Relaxed crystal structures

GeSi3 (I-42d), relaxed in r2SCAN:
{"group": "I-42d", "cell": {"a": 5.494, "c": 10.986}, "sites": [["Ge", "4a", 0, 0, 0], ["Si", "4b", 0, 0, 0.5], ["Si", "8d", 0.2568, 0.25, 0.125]]}

GeB2Te (I-42d), relaxed in r2SCAN:
{"group": "I-42d", "cell": {"a": 5.051, "c": 10.109}, "sites": [["Ge", "4a", 0, 0, 0], ["Te", "4b", 0, 0, 0.5], ["B", "8d", 0.221, 0.25, 0.125]]}

Ge3Si (I-42d), relaxed in r2SCAN:
{"group": "I-42d", "cell": {"a": 5.608, "c": 11.213}, "sites": [["Ge", "4a", 0, 0, 0], ["Si", "4b", 0, 0, 0.5], ["Ge", "8d", 0.2579, 0.25, 0.125]]}

GeSi3 (R-3m), relaxed in r2SCAN:
{"group": "R-3m", "cell": {"a": 3.886, "c": 38.059}, "sites": [["Ge", "6c", 0, 0, 0.0322], ["Si", "6c", 0, 0, 0.2798], ["Si", "6c", 0, 0, 0.218], ["Si", "6c", 0, 0, 0.469]]}

GeSi3 (Pna21), relaxed in r2SCAN:
{"group": "Pna2_1", "cell": {"a": 6.699, "b": 7.735, "c": 6.397}, "sites": [["Ge", "4a", 0.0841, 0.1247, 0], ["Si", "4a", 0.0824, 0.6252, -0.0005], ["Si", "4a", 0.0865, 0.1282, 0.3772], ["Si", "4a", 0.0803, 0.6218, 0.37]]}
